Relaxed structures from a DFT study of C on Si's site next to interstitial N in Si (Fd-3m)

They can include metastable forms, forms that only their symmetry keeps from distorting, and reference structures, such as a clean host or a free molecule. Many lattices were held, and may come from another functional. Learned potentials proposed many of the starting structures, and made any amorphous part.

A supercell with the defect (1 C, 1 N and 63 Si atoms, charge -1), relaxed in HSE06:
65
Lattice="10.8884 0 0 0 0 10.8885 0 -10.8885 0" pbc="T T T"
Si 6.307 -5.011 0.501
Si 0.699 -10.2 0.681
Si 6.113 -10.214 0.692
Si 8.931 -7.58 0.664
Si 8.826 -2.04 0.689
Si 3.447 -7.356 0.75
Si 0.74 -4.752 0.763
Si 3.336 -2.084 0.82
N 5.175 -4.671 1.634
Si 4.768 -8.816 2.034
Si 7.611 -6.22 1.986
Si 10.208 -3.381 2.044
Si 10.276 -8.858 2.054
Si 7.417 -0.726 2.067
Si 2.01 -0.643 2.067
Si 2.237 -5.882 2.271
Si 4.353 -3.536 2.452
Si 3.393 -10.172 3.412
Si 8.819 -10.206 3.404
Si 0.74 -7.41 3.4
Si 6.054 -7.359 3.357
Si 8.838 -4.764 3.381
Si 0.707 -2.073 3.427
Si 5.985 -2.083 3.468
C 3.233 -4.698 3.572
Si 4.534 -5.884 4.566
Si 7.428 -8.784 4.73
Si 2.124 -3.555 4.683
Si 7.456 -3.407 4.746
Si 2.029 -8.817 4.775
Si 10.202 -6.112 4.758
Si 10.201 -0.692 4.779
Si 4.74 -0.641 4.795
Si 0.671 -10.203 6.134
Si 6.125 -10.199 6.108
Si 8.834 -7.484 6.105
Si 3.406 -7.411 6.065
Si 0.693 -4.77 6.113
Si 6.041 -4.751 6.063
Si 3.379 -2.07 6.098
Si 8.826 -2.063 6.124
Si 4.753 -8.857 7.419
Si 7.452 -6.127 7.438
Si 10.201 -8.836 7.491
Si 2.046 -6.116 7.49
Si 4.759 -3.381 7.484
Si 10.227 -3.407 7.468
Si 2.028 -0.691 7.493
Si 7.471 -0.685 7.481
Si 8.856 -10.235 8.839
Si 6.142 -7.578 8.763
Si 8.874 -4.783 8.822
Si 3.404 -10.207 8.876
Si 0.7 -7.488 8.859
Si 3.424 -4.767 8.854
Si 0.683 -2.063 8.867
Si 6.116 -2.043 8.867
Si 4.821 -6.217 10.083
Si 7.499 -8.885 10.194
Si 10.256 -6.131 10.242
Si 2.06 -3.41 10.237
Si 7.524 -3.414 10.171
Si 10.215 -0.685 10.223
Si 2.076 -8.785 10.267
Si 4.739 -0.728 10.278

A supercell with the defect (1 C, 1 N and 63 Si atoms, charge -1), relaxed in PBEsol:
65
Lattice="10.8884 0 0 0 0 10.8885 0 -10.8885 0" pbc="T T T"
Si 6.317 -5.016 0.494
Si 0.707 -10.201 0.677
Si 6.113 -10.213 0.692
Si 8.933 -7.587 0.662
Si 8.827 -2.032 0.691
Si 3.445 -7.346 0.756
Si 0.741 -4.753 0.767
Si 3.344 -2.099 0.821
N 5.164 -4.738 1.658
Si 4.77 -8.813 2.032
Si 7.616 -6.225 1.993
Si 10.209 -3.377 2.042
Si 10.281 -8.864 2.053
Si 7.416 -0.724 2.071
Si 2.017 -0.647 2.065
Si 2.241 -5.875 2.276
Si 4.349 -3.553 2.459
Si 3.395 -10.168 3.408
Si 8.818 -10.203 3.407
Si 0.742 -7.408 3.394
Si 6.047 -7.35 3.36
Si 8.841 -4.76 3.38
Si 0.709 -2.07 3.428
Si 5.984 -2.093 3.461
C 3.223 -4.697 3.581
Si 4.528 -5.877 4.562
Si 7.425 -8.777 4.725
Si 2.118 -3.551 4.688
Si 7.456 -3.41 4.745
Si 2.029 -8.816 4.774
Si 10.202 -6.112 4.757
Si 10.202 -0.69 4.779
Si 4.74 -0.642 4.788
Si 0.671 -10.2 6.133
Si 6.129 -10.199 6.101
Si 8.831 -7.479 6.106
Si 3.41 -7.408 6.062
Si 0.69 -4.771 6.116
Si 6.035 -4.751 6.061
Si 3.376 -2.066 6.095
Si 8.827 -2.064 6.122
Si 4.753 -8.861 7.415
Si 7.448 -6.122 7.441
Si 10.2 -8.831 7.489
Si 2.046 -6.116 7.49
Si 4.758 -3.376 7.481
Si 10.224 -3.407 7.472
Si 2.028 -0.687 7.492
Si 7.472 -0.683 7.477
Si 8.86 -10.235 8.835
Si 6.144 -7.583 8.762
Si 8.869 -4.782 8.828
Si 3.402 -10.203 8.878
Si 0.699 -7.486 8.86
Si 3.424 -4.763 8.851
Si 0.687 -2.063 8.865
Si 6.112 -2.035 8.864
Si 4.816 -6.218 10.08
Si 7.5 -8.89 10.194
Si 10.254 -6.129 10.245
Si 2.06 -3.414 10.236
Si 7.52 -3.401 10.174
Si 10.219 -0.685 10.221
Si 2.081 -8.777 10.269
Si 4.736 -0.728 10.279

A supercell with the defect (1 C, 1 N and 63 Si atoms, charge -1), relaxed in RPBE:
65
Lattice="10.8884 0 0 0 0 10.8885 0 -10.8885 0" pbc="T T T"
Si 6.32 -5.014 0.49
Si 0.704 -10.201 0.679
Si 6.113 -10.213 0.692
Si 8.933 -7.586 0.663
Si 8.827 -2.034 0.691
Si 3.444 -7.352 0.752
Si 0.739 -4.754 0.763
Si 3.341 -2.091 0.818
N 5.17 -4.716 1.65
Si 4.769 -8.814 2.033
Si 7.615 -6.224 1.991
Si 10.209 -3.378 2.043
Si 10.278 -8.863 2.055
Si 7.416 -0.724 2.07
Si 2.014 -0.646 2.066
Si 2.234 -5.882 2.27
Si 4.351 -3.538 2.456
Si 3.395 -10.169 3.408
Si 8.819 -10.204 3.406
Si 0.74 -7.41 3.395
Si 6.052 -7.356 3.362
Si 8.84 -4.761 3.38
Si 0.706 -2.07 3.429
Si 5.987 -2.086 3.462
C 3.224 -4.697 3.581
Si 4.535 -5.884 4.568
Si 7.428 -8.781 4.727
Si 2.115 -3.547 4.691
Si 7.455 -3.41 4.745
Si 2.029 -8.817 4.774
Si 10.202 -6.111 4.757
Si 10.2 -0.691 4.779
Si 4.739 -0.641 4.79
Si 0.671 -10.201 6.133
Si 6.127 -10.198 6.103
Si 8.834 -7.481 6.105
Si 3.409 -7.411 6.064
Si 0.689 -4.77 6.117
Si 6.04 -4.752 6.064
Si 3.377 -2.066 6.098
Si 8.826 -2.063 6.123
Si 4.751 -8.861 7.417
Si 7.451 -6.125 7.441
Si 10.202 -8.833 7.489
Si 2.046 -6.116 7.49
Si 4.759 -3.379 7.482
Si 10.224 -3.406 7.471
Si 2.029 -0.687 7.493
Si 7.471 -0.683 7.478
Si 8.859 -10.235 8.836
Si 6.144 -7.582 8.762
Si 8.872 -4.783 8.824
Si 3.403 -10.205 8.878
Si 0.7 -7.487 8.86
Si 3.424 -4.764 8.851
Si 0.685 -2.062 8.866
Si 6.114 -2.037 8.865
Si 4.817 -6.218 10.079
Si 7.499 -8.889 10.194
Si 10.253 -6.13 10.243
Si 2.059 -3.413 10.236
Si 7.524 -3.403 10.171
Si 10.217 -0.684 10.222
Si 2.08 -8.782 10.268
Si 4.736 -0.728 10.279

A supercell with the defect (1 C, 1 N and 63 Si atoms, charge -1), relaxed in r2SCAN:
65
Lattice="10.8884 0 0 0 0 10.8885 0 -10.8885 0" pbc="T T T"
Si 6.306 -5.002 0.5
Si 0.699 -10.204 0.685
Si 6.114 -10.2 0.691
Si 8.933 -7.58 0.662
Si 8.825 -2.033 0.693
Si 3.441 -7.358 0.754
Si 0.745 -4.748 0.761
Si 3.342 -2.084 0.814
N 5.175 -4.667 1.64
Si 4.764 -8.816 2.041
Si 7.608 -6.222 1.982
Si 10.21 -3.379 2.042
Si 10.275 -8.864 2.055
Si 2.013 -0.65 2.066
Si 7.413 -0.715 2.065
Si 2.233 -5.885 2.271
Si 4.347 -3.53 2.459
Si 3.389 -10.177 3.416
Si 8.816 -10.202 3.409
Si 0.741 -7.416 3.398
Si 6.052 -7.358 3.363
Si 8.839 -4.769 3.372
Si 0.705 -2.071 3.429
Si 5.991 -2.082 3.464
C 3.23 -4.698 3.575
Si 4.535 -5.885 4.57
Si 7.421 -8.781 4.735
Si 2.119 -3.556 4.687
Si 7.459 -3.416 4.737
Si 2.025 -8.822 4.781
Si 10.201 -6.116 4.752
Si 10.197 -0.694 4.78
Si 4.739 -0.648 4.793
Si 0.666 -10.205 6.139
Si 6.12 -10.202 6.107
Si 8.831 -7.481 6.104
Si 3.41 -7.416 6.063
Si 0.696 -4.781 6.109
Si 6.044 -4.747 6.059
Si 3.377 -2.07 6.1
Si 8.827 -2.071 6.118
Si 4.753 -8.86 7.422
Si 7.452 -6.123 7.438
Si 10.201 -8.83 7.491
Si 2.053 -6.118 7.491
Si 4.763 -3.378 7.483
Si 10.23 -3.417 7.464
Si 2.026 -0.692 7.497
Si 7.472 -0.689 7.474
Si 8.862 -10.239 8.831
Si 6.145 -7.574 8.764
Si 8.872 -4.782 8.822
Si 3.398 -10.201 8.878
Si 0.701 -7.483 8.861
Si 3.432 -4.769 8.852
Si 0.688 -2.071 8.867
Si 6.113 -2.034 8.868
Si 4.821 -6.219 10.087
Si 7.507 -8.883 10.187
Si 10.256 -6.127 10.242
Si 2.068 -3.416 10.234
Si 7.522 -3.405 10.172
Si 10.22 -0.689 10.221
Si 2.071 -8.782 10.273
Si 4.74 -0.715 10.28
